Relaxed structures from a DFT study of the reaction GeH4(g) → GeH3* + H* (dissociative adsorption) at neighbouring atoms of two dimers in one row (bare Si and bare Si) on clean Si(001)-2×1

They can include metastable forms and reference structures, such as a clean host or a free molecule. Learned potentials proposed many of the starting structures, and made any amorphous part.

A slab (GeH36Si112), relaxed in r2SCAN+rVV10 with the first 64 atoms held:
149
Lattice="15.3748 0 0 0 15.3748 0 0 0 25" pbc="T T F"
H 1.922 0.789 6
H 5.766 0.789 6
H 9.609 0.789 6
H 13.453 0.789 6
H 1.922 3.055 6
H 5.766 3.055 6
H 9.609 3.055 6
H 13.453 3.055 6
H 1.922 4.633 6
H 5.766 4.633 6
H 9.609 4.633 6
H 13.453 4.633 6
H 1.922 6.899 6
H 5.766 6.899 6
H 9.609 6.899 6
H 13.453 6.899 6
H 1.922 8.476 6
H 5.766 8.476 6
H 9.609 8.476 6
H 13.453 8.476 6
H 1.922 10.742 6
H 5.766 10.742 6
H 9.609 10.742 6
H 13.453 10.742 6
H 1.922 12.32 6
H 5.766 12.32 6
H 9.609 12.32 6
H 13.453 12.32 6
H 1.922 14.586 6
H 5.766 14.586 6
H 9.609 14.586 6
H 13.453 14.586 6
Si 1.922 1.922 6.968
Si 5.766 1.922 6.968
Si 9.609 1.922 6.968
Si 13.453 1.922 6.968
Si 1.922 5.766 6.968
Si 5.766 5.766 6.968
Si 9.609 5.766 6.968
Si 13.453 5.766 6.968
Si 1.922 9.609 6.968
Si 5.766 9.609 6.968
Si 9.609 9.609 6.968
Si 13.453 9.609 6.968
Si 1.922 13.453 6.968
Si 5.766 13.453 6.968
Si 9.609 13.453 6.968
Si 13.453 13.453 6.968
Si 0 1.922 8.327
Si 3.844 1.922 8.327
Si 7.687 1.922 8.327
Si 11.531 1.922 8.327
Si 0 5.766 8.327
Si 3.844 5.766 8.327
Si 7.687 5.766 8.327
Si 11.531 5.766 8.327
Si 0 9.609 8.327
Si 3.844 9.609 8.327
Si 7.687 9.609 8.327
Si 11.531 9.609 8.327
Si 0 13.453 8.327
Si 3.844 13.453 8.327
Si 7.687 13.453 8.327
Si 11.531 13.453 8.327
Si 3.861 0 9.685
Si 7.622 0 9.683
Si 11.549 0 9.685
Si 15.314 0 9.683
Si 3.905 3.844 9.685
Si 7.669 3.844 9.688
Si 11.595 3.844 9.682
Si 15.36 3.842 9.682
Si 3.859 7.687 9.684
Si 7.622 7.687 9.681
Si 11.548 7.687 9.684
Si 15.31 7.687 9.678
Si 3.905 11.53 9.685
Si 7.669 11.531 9.688
Si 11.595 11.531 9.682
Si 15.36 11.533 9.682
Si 1.894 0 10.943
Si 9.578 0 10.94
Si 1.949 3.844 10.943
Si 9.64 3.844 10.942
Si 1.888 7.688 10.935
Si 9.577 7.687 10.938
Si 1.949 11.531 10.943
Si 9.641 11.53 10.942
Si 5.737 0 11.145
Si 13.427 0 11.141
Si 5.792 3.845 11.148
Si 13.484 3.842 11.136
Si 5.738 7.687 11.141
Si 13.426 7.687 11.138
Si 5.792 11.53 11.148
Si 13.484 11.532 11.136
Si 1.924 1.922 12.269
Si 9.612 1.922 12.268
Si 1.918 5.766 12.26
Si 9.612 5.768 12.269
Si 1.918 9.609 12.259
Si 9.612 9.606 12.268
Si 1.924 13.454 12.27
Si 9.612 13.453 12.269
Si 13.459 1.923 12.547
Si 13.466 5.763 12.541
Si 13.467 9.612 12.541
Si 13.459 13.451 12.547
Si 5.765 1.921 12.557
Si 5.76 5.771 12.556
Si 5.76 9.604 12.556
Si 5.765 13.454 12.556
Si 0.11 1.818 13.803
Si 7.797 1.812 13.806
Si 3.736 2.03 13.811
Si 11.432 2.03 13.799
Si 3.711 5.679 13.779
Si 11.441 5.654 13.792
Si 0.111 5.886 13.803
Si 7.796 5.872 13.804
Si 0.111 9.487 13.803
Si 7.796 9.501 13.804
Si 3.711 9.696 13.779
Si 11.44 9.723 13.792
Si 3.736 13.346 13.812
Si 11.432 13.345 13.8
Si 0.11 13.556 13.804
Si 7.797 13.561 13.806
Si 2.843 0.001 14.542
Si 10.555 0 14.537
Si 8.684 3.842 14.534
Si 0.99 3.855 14.527
Si 10.581 7.688 14.524
Si 0.99 11.518 14.527
Si 8.684 11.531 14.535
Si 2.899 7.688 14.702
Si 3.213 3.864 15.244
Si 3.212 11.512 15.243
Si 0.619 0 15.262
Si 8.331 -0.001 15.263
Si 10.908 3.846 15.256
Si 0.574 7.687 15.314
Si 8.361 7.686 15.252
Si 10.909 11.53 15.256
H 5.597 6.41 16.414
H 3.475 7.688 16.384
H 5.598 8.965 16.409
Ge 4.993 7.689 16.95
H 4.788 7.692 18.455

A slab (GeH36Si112), relaxed in r2SCAN+rVV10 with the first 64 atoms held:
149
Lattice="15.3748 0 0 0 15.3748 0 0 0 25" pbc="T T F"
H 1.922 0.789 6
H 5.766 0.789 6
H 9.609 0.789 6
H 13.453 0.789 6
H 1.922 3.055 6
H 5.766 3.055 6
H 9.609 3.055 6
H 13.453 3.055 6
H 1.922 4.633 6
H 5.766 4.633 6
H 9.609 4.633 6
H 13.453 4.633 6
H 1.922 6.899 6
H 5.766 6.899 6
H 9.609 6.899 6
H 13.453 6.899 6
H 1.922 8.476 6
H 5.766 8.476 6
H 9.609 8.476 6
H 13.453 8.476 6
H 1.922 10.742 6
H 5.766 10.742 6
H 9.609 10.742 6
H 13.453 10.742 6
H 1.922 12.32 6
H 5.766 12.32 6
H 9.609 12.32 6
H 13.453 12.32 6
H 1.922 14.586 6
H 5.766 14.586 6
H 9.609 14.586 6
H 13.453 14.586 6
Si 1.922 1.922 6.968
Si 5.766 1.922 6.968
Si 9.609 1.922 6.968
Si 13.453 1.922 6.968
Si 1.922 5.766 6.968
Si 5.766 5.766 6.968
Si 9.609 5.766 6.968
Si 13.453 5.766 6.968
Si 1.922 9.609 6.968
Si 5.766 9.609 6.968
Si 9.609 9.609 6.968
Si 13.453 9.609 6.968
Si 1.922 13.453 6.968
Si 5.766 13.453 6.968
Si 9.609 13.453 6.968
Si 13.453 13.453 6.968
Si 0 1.922 8.327
Si 3.844 1.922 8.327
Si 7.687 1.922 8.327
Si 11.531 1.922 8.327
Si 0 5.766 8.327
Si 3.844 5.766 8.327
Si 7.687 5.766 8.327
Si 11.531 5.766 8.327
Si 0 9.609 8.327
Si 3.844 9.609 8.327
Si 7.687 9.609 8.327
Si 11.531 9.609 8.327
Si 0 13.453 8.327
Si 3.844 13.453 8.327
Si 7.687 13.453 8.327
Si 11.531 13.453 8.327
Si 3.863 0 9.69
Si 7.624 0 9.683
Si 11.546 0 9.685
Si 15.313 0 9.681
Si 3.903 3.842 9.68
Si 7.671 3.841 9.684
Si 11.587 3.844 9.687
Si 15.349 3.845 9.688
Si 3.859 7.687 9.685
Si 7.637 7.687 9.679
Si 11.562 7.687 9.677
Si 15.312 7.687 9.682
Si 3.903 11.533 9.679
Si 7.671 11.534 9.684
Si 11.587 11.531 9.687
Si 15.349 11.53 9.688
Si 1.891 0 10.943
Si 9.577 0 10.942
Si 1.949 3.843 10.936
Si 1.891 7.687 10.943
Si 9.598 7.687 10.929
Si 1.949 11.532 10.936
Si 9.631 3.839 10.951
Si 9.631 11.537 10.951
Si 5.742 0 11.149
Si 13.427 0 11.139
Si 5.791 3.832 11.133
Si 5.747 7.687 11.129
Si 13.433 7.687 11.145
Si 5.791 11.542 11.133
Si 13.472 3.854 11.153
Si 13.472 11.52 11.153
Si 1.925 1.925 12.267
Si 9.612 1.915 12.277
Si 1.92 5.762 12.267
Si 9.675 5.771 12.254
Si 1.92 9.613 12.266
Si 9.675 9.604 12.254
Si 1.925 13.45 12.268
Si 9.611 13.46 12.277
Si 13.456 1.921 12.546
Si 5.751 5.762 12.526
Si 5.75 9.612 12.527
Si 13.457 13.454 12.546
Si 5.773 1.922 12.562
Si 13.43 5.775 12.568
Si 13.43 9.599 12.569
Si 5.773 13.452 12.561
Si 7.802 5.765 13.734
Si 7.802 9.608 13.734
Si 0.108 1.817 13.802
Si 7.802 1.799 13.822
Si 3.739 2.031 13.806
Si 11.434 2.019 13.806
Si 3.737 5.652 13.8
Si 11.402 5.796 13.834
Si 0.1 5.872 13.799
Si 0.1 9.501 13.8
Si 11.401 9.579 13.833
Si 3.736 9.725 13.799
Si 3.739 13.344 13.806
Si 11.435 13.357 13.806
Si 0.108 13.556 13.802
Si 7.801 13.575 13.822
Si 2.851 0 14.535
Si 0.987 3.847 14.541
Si 8.757 3.797 14.533
Si 2.861 7.688 14.525
Si 0.987 11.525 14.541
Si 8.754 11.577 14.532
Si 10.547 0 14.553
Si 8.782 7.687 14.666
Si 10.959 3.881 15.199
Si 0.644 7.686 15.248
Si 10.958 11.494 15.197
Si 0.628 -0.001 15.257
Si 8.32 0 15.289
Si 3.217 3.845 15.269
Si 11.045 7.687 15.257
Si 3.217 11.531 15.27
H 7.928 7.685 16.377
H 5.766 8.9 16.46
H 5.825 6.378 16.551
Ge 6.474 7.673 17.01
H 6.687 7.733 18.512

A slab (GeH36Si112), relaxed in r2SCAN+rVV10 with the first 64 atoms held:
149
Lattice="15.3748 0 0 0 15.3748 0 0 0 25" pbc="T T F"
H 1.922 0.789 6
H 5.766 0.789 6
H 9.609 0.789 6
H 13.453 0.789 6
H 1.922 3.055 6
H 5.766 3.055 6
H 9.609 3.055 6
H 13.453 3.055 6
H 1.922 4.633 6
H 5.766 4.633 6
H 9.609 4.633 6
H 13.453 4.633 6
H 1.922 6.899 6
H 5.766 6.899 6
H 9.609 6.899 6
H 13.453 6.899 6
H 1.922 8.476 6
H 5.766 8.476 6
H 9.609 8.476 6
H 13.453 8.476 6
H 1.922 10.742 6
H 5.766 10.742 6
H 9.609 10.742 6
H 13.453 10.742 6
H 1.922 12.32 6
H 5.766 12.32 6
H 9.609 12.32 6
H 13.453 12.32 6
H 1.922 14.586 6
H 5.766 14.586 6
H 9.609 14.586 6
H 13.453 14.586 6
Si 1.922 1.922 6.968
Si 5.766 1.922 6.968
Si 9.609 1.922 6.968
Si 13.453 1.922 6.968
Si 1.922 5.766 6.968
Si 5.766 5.766 6.968
Si 9.609 5.766 6.968
Si 13.453 5.766 6.968
Si 1.922 9.609 6.968
Si 5.766 9.609 6.968
Si 9.609 9.609 6.968
Si 13.453 9.609 6.968
Si 1.922 13.453 6.968
Si 5.766 13.453 6.968
Si 9.609 13.453 6.968
Si 13.453 13.453 6.968
Si 0 1.922 8.327
Si 3.844 1.922 8.327
Si 7.687 1.922 8.327
Si 11.531 1.922 8.327
Si 0 5.766 8.327
Si 3.844 5.766 8.327
Si 7.687 5.766 8.327
Si 11.531 5.766 8.327
Si 0 9.609 8.327
Si 3.844 9.609 8.327
Si 7.687 9.609 8.327
Si 11.531 9.609 8.327
Si 0 13.453 8.327
Si 3.844 13.453 8.327
Si 7.687 13.453 8.327
Si 11.531 13.453 8.327
Si 3.863 -0.001 9.687
Si 7.627 -0.001 9.684
Si 11.548 0.002 9.682
Si 15.311 0 9.682
Si 3.909 3.844 9.682
Si 7.671 3.844 9.685
Si 11.591 3.843 9.683
Si 15.357 3.844 9.686
Si 3.862 7.688 9.688
Si 7.626 7.688 9.685
Si 11.546 7.686 9.683
Si 15.31 7.687 9.682
Si 3.909 11.531 9.681
Si 7.672 11.531 9.684
Si 11.596 11.531 9.678
Si 15.358 11.531 9.684
Si 1.891 -0.001 10.941
Si 9.584 0.001 10.942
Si 1.954 3.844 10.94
Si 9.636 3.844 10.944
Si 1.89 7.689 10.942
Si 9.581 7.688 10.945
Si 1.954 11.531 10.938
Si 9.644 11.53 10.935
Si 13.422 0.002 11.138
Si 5.795 3.844 11.143
Si 13.478 3.844 11.143
Si 5.739 7.69 11.146
Si 13.421 7.685 11.138
Si 5.793 11.531 11.14
Si 13.48 11.531 11.138
Si 5.74 15.372 11.146
Si 1.921 1.921 12.268
Si 9.607 1.922 12.271
Si 1.921 5.766 12.268
Si 9.606 5.766 12.271
Si 1.917 9.613 12.269
Si 9.612 9.611 12.262
Si 1.919 13.449 12.268
Si 9.617 13.454 12.255
Si 13.438 9.606 12.542
Si 13.439 13.456 12.541
Si 5.768 1.921 12.552
Si 13.446 1.922 12.551
Si 5.768 5.766 12.552
Si 13.446 5.766 12.55
Si 5.771 9.615 12.556
Si 5.772 13.447 12.554
Si 0.102 1.815 13.8
Si 7.792 1.809 13.81
Si 3.739 2.031 13.803
Si 11.419 2.025 13.807
Si 3.738 5.659 13.803
Si 11.419 5.664 13.806
Si 0.102 5.869 13.8
Si 7.792 5.875 13.81
Si 0.089 9.494 13.794
Si 7.818 9.523 13.782
Si 3.735 9.718 13.804
Si 11.419 9.732 13.805
Si 3.736 13.346 13.802
Si 11.419 13.332 13.803
Si 7.823 13.539 13.772
Si 0.091 13.563 13.792
Si 2.85 0.003 14.533
Si 0.99 3.842 14.535
Si 8.675 3.842 14.542
Si 2.849 7.687 14.534
Si 10.54 7.702 14.529
Si 0.95 11.528 14.524
Si 10.54 15.362 14.528
Si 8.632 11.533 14.701
Si 8.316 7.706 15.245
Si 3.169 11.532 15.25
Si 8.315 15.351 15.243
Si 3.214 3.845 15.262
Si 10.898 3.845 15.26
Si 0.625 7.686 15.255
Si 10.954 11.533 15.316
Si 0.626 15.372 15.253
H 5.901 12.777 16.266
H 8.057 11.555 16.379
H 5.968 10.234 16.52
Ge 6.533 11.576 16.933
H 6.725 11.734 18.431

A slab (GeH36Si112), relaxed in r2SCAN+rVV10 with the first 64 atoms held:
149
Lattice="15.3748 0 0 0 15.3748 0 0 0 25" pbc="T T F"
H 1.922 0.789 6
H 5.766 0.789 6
H 9.609 0.789 6
H 13.453 0.789 6
H 1.922 3.055 6
H 5.766 3.055 6
H 9.609 3.055 6
H 13.453 3.055 6
H 1.922 4.633 6
H 5.766 4.633 6
H 9.609 4.633 6
H 13.453 4.633 6
H 1.922 6.899 6
H 5.766 6.899 6
H 9.609 6.899 6
H 13.453 6.899 6
H 1.922 8.476 6
H 5.766 8.476 6
H 9.609 8.476 6
H 13.453 8.476 6
H 1.922 10.742 6
H 5.766 10.742 6
H 9.609 10.742 6
H 13.453 10.742 6
H 1.922 12.32 6
H 5.766 12.32 6
H 9.609 12.32 6
H 13.453 12.32 6
H 1.922 14.586 6
H 5.766 14.586 6
H 9.609 14.586 6
H 13.453 14.586 6
Si 1.922 1.922 6.968
Si 5.766 1.922 6.968
Si 9.609 1.922 6.968
Si 13.453 1.922 6.968
Si 1.922 5.766 6.968
Si 5.766 5.766 6.968
Si 9.609 5.766 6.968
Si 13.453 5.766 6.968
Si 1.922 9.609 6.968
Si 5.766 9.609 6.968
Si 9.609 9.609 6.968
Si 13.453 9.609 6.968
Si 1.922 13.453 6.968
Si 5.766 13.453 6.968
Si 9.609 13.453 6.968
Si 13.453 13.453 6.968
Si 0 1.922 8.327
Si 3.844 1.922 8.327
Si 7.687 1.922 8.327
Si 11.531 1.922 8.327
Si 0 5.766 8.327
Si 3.844 5.766 8.327
Si 7.687 5.766 8.327
Si 11.531 5.766 8.327
Si 0 9.609 8.327
Si 3.844 9.609 8.327
Si 7.687 9.609 8.327
Si 11.531 9.609 8.327
Si 0 13.453 8.327
Si 3.844 13.453 8.327
Si 7.687 13.453 8.327
Si 11.531 13.453 8.327
Si 3.873 0.001 9.69
Si 7.635 0 9.689
Si 15.319 -0.001 9.678
Si 3.898 3.842 9.675
Si 7.651 3.845 9.677
Si 11.572 3.846 9.685
Si 15.357 3.843 9.682
Si 3.87 7.686 9.684
Si 7.635 7.689 9.685
Si 11.555 7.692 9.679
Si 15.321 7.69 9.676
Si 3.906 11.534 9.675
Si 7.682 11.523 9.701
Si 11.587 11.526 9.692
Si 15.36 11.533 9.687
Si 11.548 15.373 9.683
Si 1.897 -0.001 10.938
Si 1.948 3.843 10.941
Si 9.609 3.833 10.942
Si 1.899 7.689 10.936
Si 9.599 7.699 10.945
Si 1.956 11.536 10.94
Si 9.651 11.507 10.988
Si 9.594 15.353 10.954
Si 5.772 3.835 11.132
Si 13.469 3.842 11.125
Si 5.746 7.688 11.144
Si 13.434 7.705 11.127
Si 5.783 11.544 11.132
Si 13.481 11.544 11.14
Si 13.43 15.37 11.128
Si 5.749 0.002 11.155
Si 9.547 5.77 12.242
Si 1.92 1.92 12.266
Si 9.544 1.911 12.267
Si 1.92 5.769 12.263
Si 1.923 9.61 12.262
Si 9.595 9.569 12.334
Si 9.585 13.441 12.291
Si 1.922 13.456 12.271
Si 13.468 1.921 12.527
Si 5.751 5.754 12.536
Si 13.486 5.773 12.51
Si 5.746 9.625 12.531
Si 13.47 9.621 12.545
Si 5.777 1.929 12.562
Si 5.779 13.452 12.561
Si 13.446 13.464 12.554
Si 11.446 5.79 13.725
Si 0.106 1.81 13.802
Si 7.799 1.916 13.829
Si 11.431 1.926 13.763
Si 3.738 2.029 13.797
Si 3.733 5.656 13.799
Si 7.774 5.707 13.779
Si 0.111 5.881 13.802
Si 0.116 9.508 13.799
Si 3.733 9.724 13.8
Si 7.753 9.656 13.786
Si 11.477 9.781 13.847
Si 3.744 13.35 13.801
Si 11.416 13.364 13.806
Si 7.807 13.489 13.812
Si 0.102 13.568 13.804
Si 2.853 0.002 14.536
Si 0.982 3.844 14.531
Si 10.389 3.867 14.522
Si 2.857 7.69 14.532
Si 0.99 11.542 14.537
Si 10.435 15.341 14.532
Si 10.63 7.778 14.572
Si 8.285 7.688 14.954
Si 8.419 11.553 15.015
Si 8.232 0.009 15.187
Si 8.197 3.84 15.194
Si 10.846 11.571 15.233
Si 0.627 0.002 15.268
Si 3.203 3.842 15.254
Si 0.63 7.695 15.263
Si 3.212 11.538 15.259
H 7.8 11.534 16.374
Ge 7.659 7.67 17.245
H 6.134 7.618 17.307
H 8.141 8.94 17.936
H 8.228 6.452 17.961

A slab (GeH36Si112), relaxed in r2SCAN+rVV10 with the first 64 atoms held:
149
Lattice="15.3748 0 0 0 15.3748 0 0 0 25" pbc="T T F"
H 1.922 0.789 6
H 5.766 0.789 6
H 9.609 0.789 6
H 13.453 0.789 6
H 1.922 3.055 6
H 5.766 3.055 6
H 9.609 3.055 6
H 13.453 3.055 6
H 1.922 4.633 6
H 5.766 4.633 6
H 9.609 4.633 6
H 13.453 4.633 6
H 1.922 6.899 6
H 5.766 6.899 6
H 9.609 6.899 6
H 13.453 6.899 6
H 1.922 8.476 6
H 5.766 8.476 6
H 9.609 8.476 6
H 13.453 8.476 6
H 1.922 10.742 6
H 5.766 10.742 6
H 9.609 10.742 6
H 13.453 10.742 6
H 1.922 12.32 6
H 5.766 12.32 6
H 9.609 12.32 6
H 13.453 12.32 6
H 1.922 14.586 6
H 5.766 14.586 6
H 9.609 14.586 6
H 13.453 14.586 6
Si 1.922 1.922 6.968
Si 5.766 1.922 6.968
Si 9.609 1.922 6.968
Si 13.453 1.922 6.968
Si 1.922 5.766 6.968
Si 5.766 5.766 6.968
Si 9.609 5.766 6.968
Si 13.453 5.766 6.968
Si 1.922 9.609 6.968
Si 5.766 9.609 6.968
Si 9.609 9.609 6.968
Si 13.453 9.609 6.968
Si 1.922 13.453 6.968
Si 5.766 13.453 6.968
Si 9.609 13.453 6.968
Si 13.453 13.453 6.968
Si 0 1.922 8.327
Si 3.844 1.922 8.327
Si 7.687 1.922 8.327
Si 11.531 1.922 8.327
Si 0 5.766 8.327
Si 3.844 5.766 8.327
Si 7.687 5.766 8.327
Si 11.531 5.766 8.327
Si 0 9.609 8.327
Si 3.844 9.609 8.327
Si 7.687 9.609 8.327
Si 11.531 9.609 8.327
Si 0 13.453 8.327
Si 3.844 13.453 8.327
Si 7.687 13.453 8.327
Si 11.531 13.453 8.327
Si 3.872 0.001 9.688
Si 7.635 0 9.689
Si 15.323 0 9.675
Si 3.9 3.842 9.677
Si 7.656 3.844 9.68
Si 11.572 3.846 9.688
Si 15.353 3.844 9.688
Si 3.872 7.686 9.686
Si 7.646 7.688 9.692
Si 11.559 7.691 9.679
Si 15.324 7.687 9.677
Si 3.9 11.533 9.676
Si 7.668 11.53 9.686
Si 11.581 11.528 9.687
Si 15.353 11.531 9.689
Si 11.549 15.372 9.681
Si 1.898 0.001 10.937
Si 1.949 3.844 10.943
Si 1.901 7.687 10.938
Si 1.95 11.532 10.941
Si 9.613 3.85 10.95
Si 9.612 7.701 10.955
Si 9.63 11.522 10.957
Si 9.595 15.365 10.954
Si 5.776 3.837 11.136
Si 13.465 3.847 11.138
Si 5.75 7.681 11.144
Si 13.44 7.69 11.127
Si 5.78 11.539 11.13
Si 13.469 11.528 11.144
Si 13.435 15.373 11.12
Si 5.748 0.006 11.152
Si 1.922 1.92 12.267
Si 9.545 1.922 12.266
Si 1.923 5.767 12.269
Si 9.574 5.777 12.267
Si 1.923 9.608 12.266
Si 9.601 9.611 12.291
Si 9.571 13.44 12.276
Si 1.922 13.455 12.265
Si 13.47 1.915 12.529
Si 5.766 5.752 12.546
Si 13.466 5.773 12.539
Si 5.751 9.616 12.529
Si 13.465 9.601 12.548
Si 5.767 13.453 12.549
Si 13.466 13.462 12.537
Si 5.779 1.928 12.565
Si 0.108 1.808 13.804
Si 7.804 1.923 13.832
Si 11.432 1.917 13.764
Si 3.74 2.031 13.8
Si 3.741 5.655 13.801
Si 7.794 5.709 13.787
Si 11.427 5.81 13.773
Si 0.11 5.88 13.805
Si 0.113 9.495 13.804
Si 7.774 9.612 13.762
Si 11.434 9.605 13.793
Si 3.738 9.718 13.799
Si 3.738 13.35 13.797
Si 11.433 13.415 13.774
Si 7.791 13.502 13.803
Si 0.109 13.565 13.803
Si 2.855 0.003 14.537
Si 0.983 3.844 14.533
Si 10.416 3.859 14.536
Si 2.864 7.686 14.537
Si 0.988 11.531 14.532
Si 10.406 15.356 14.54
Si 10.747 11.52 14.949
Si 8.318 7.673 14.982
Si 10.72 7.697 14.953
Si 8.349 11.541 14.984
Si 8.207 0.01 15.198
Si 8.218 3.836 15.195
Si 0.628 -0.001 15.269
Si 3.204 3.843 15.256
Si 0.639 7.688 15.27
Si 3.21 11.535 15.252
H 7.842 11.523 16.386
H 5.761 7.665 16.865
Ge 7.274 7.684 17.115
H 7.648 6.459 17.941
H 7.615 8.944 17.904

A slab (GeH36Si112), relaxed in r2SCAN+rVV10 with the first 64 atoms held:
149
Lattice="15.3748 0 0 0 15.3748 0 0 0 25" pbc="T T F"
H 1.922 0.789 6
H 5.766 0.789 6
H 9.609 0.789 6
H 13.453 0.789 6
H 1.922 3.055 6
H 5.766 3.055 6
H 9.609 3.055 6
H 13.453 3.055 6
H 1.922 4.633 6
H 5.766 4.633 6
H 9.609 4.633 6
H 13.453 4.633 6
H 1.922 6.899 6
H 5.766 6.899 6
H 9.609 6.899 6
H 13.453 6.899 6
H 1.922 8.476 6
H 5.766 8.476 6
H 9.609 8.476 6
H 13.453 8.476 6
H 1.922 10.742 6
H 5.766 10.742 6
H 9.609 10.742 6
H 13.453 10.742 6
H 1.922 12.32 6
H 5.766 12.32 6
H 9.609 12.32 6
H 13.453 12.32 6
H 1.922 14.586 6
H 5.766 14.586 6
H 9.609 14.586 6
H 13.453 14.586 6
Si 1.922 1.922 6.968
Si 5.766 1.922 6.968
Si 9.609 1.922 6.968
Si 13.453 1.922 6.968
Si 1.922 5.766 6.968
Si 5.766 5.766 6.968
Si 9.609 5.766 6.968
Si 13.453 5.766 6.968
Si 1.922 9.609 6.968
Si 5.766 9.609 6.968
Si 9.609 9.609 6.968
Si 13.453 9.609 6.968
Si 1.922 13.453 6.968
Si 5.766 13.453 6.968
Si 9.609 13.453 6.968
Si 13.453 13.453 6.968
Si 0 1.922 8.327
Si 3.844 1.922 8.327
Si 7.687 1.922 8.327
Si 11.531 1.922 8.327
Si 0 5.766 8.327
Si 3.844 5.766 8.327
Si 7.687 5.766 8.327
Si 11.531 5.766 8.327
Si 0 9.609 8.327
Si 3.844 9.609 8.327
Si 7.687 9.609 8.327
Si 11.531 9.609 8.327
Si 0 13.453 8.327
Si 3.844 13.453 8.327
Si 7.687 13.453 8.327
Si 11.531 13.453 8.327
Si 3.863 -0.001 9.688
Si 7.628 -0.001 9.686
Si 11.543 0.002 9.688
Si 15.31 0.001 9.682
Si 3.899 3.841 9.674
Si 7.665 3.845 9.68
Si 11.589 3.844 9.683
Si 15.356 3.842 9.681
Si 3.861 7.688 9.682
Si 7.629 7.69 9.682
Si 11.552 7.689 9.682
Si 15.313 7.688 9.679
Si 3.909 11.533 9.678
Si 7.681 11.525 9.698
Si 11.591 11.528 9.689
Si 15.362 11.533 9.684
Si 1.949 3.841 10.938
Si 9.63 3.836 10.941
Si 1.892 7.689 10.938
Si 9.587 7.705 10.94
Si 1.957 11.535 10.939
Si 1.89 15.372 10.94
Si 9.651 11.52 10.977
Si 9.579 15.362 10.953
Si 13.424 0.002 11.14
Si 5.781 3.831 11.125
Si 13.481 3.838 11.135
Si 5.739 7.696 11.134
Si 13.43 7.694 11.137
Si 5.788 11.542 11.136
Si 13.486 11.543 11.137
Si 5.741 15.366 11.147
Si 9.613 5.776 12.241
Si 1.921 1.92 12.264
Si 9.604 1.921 12.275
Si 1.919 5.765 12.261
Si 1.925 9.611 12.263
Si 9.602 9.583 12.317
Si 1.925 13.454 12.273
Si 9.59 13.451 12.288
Si 5.76 1.92 12.547
Si 5.73 5.756 12.512
Si 13.468 5.763 12.53
Si 5.753 9.621 12.539
Si 13.471 9.621 12.539
Si 13.449 1.922 12.553
Si 5.786 13.451 12.567
Si 13.447 13.46 12.551
Si 7.76 5.79 13.731
Si 0.106 1.813 13.8
Si 7.78 1.794 13.813
Si 3.734 2.026 13.801
Si 11.418 2.027 13.804
Si 3.728 5.655 13.801
Si 11.436 5.662 13.762
Si 0.109 5.872 13.799
Si 0.115 9.508 13.798
Si 3.736 9.724 13.802
Si 7.772 9.655 13.784
Si 11.475 9.769 13.829
Si 3.747 13.346 13.803
Si 11.42 13.362 13.803
Si 7.819 13.487 13.813
Si 0.103 13.563 13.803
Si 10.519 -0.001 14.533
Si 0.992 3.842 14.533
Si 8.688 3.807 14.532
Si 2.856 7.692 14.53
Si 10.72 7.724 14.544
Si 0.993 11.538 14.539
Si 2.854 15.37 14.538
Si 8.378 7.703 14.957
Si 8.44 11.551 15.018
Si 10.907 3.861 15.242
Si 8.3 15.344 15.235
Si 0.629 0.001 15.261
Si 3.216 3.841 15.263
Si 0.631 7.69 15.254
Si 3.216 11.536 15.264
Si 10.871 11.563 15.253
H 7.807 11.53 16.371
Ge 7.737 7.585 17.239
H 6.211 7.603 17.31
H 8.246 6.285 17.853
H 8.289 8.77 18.02
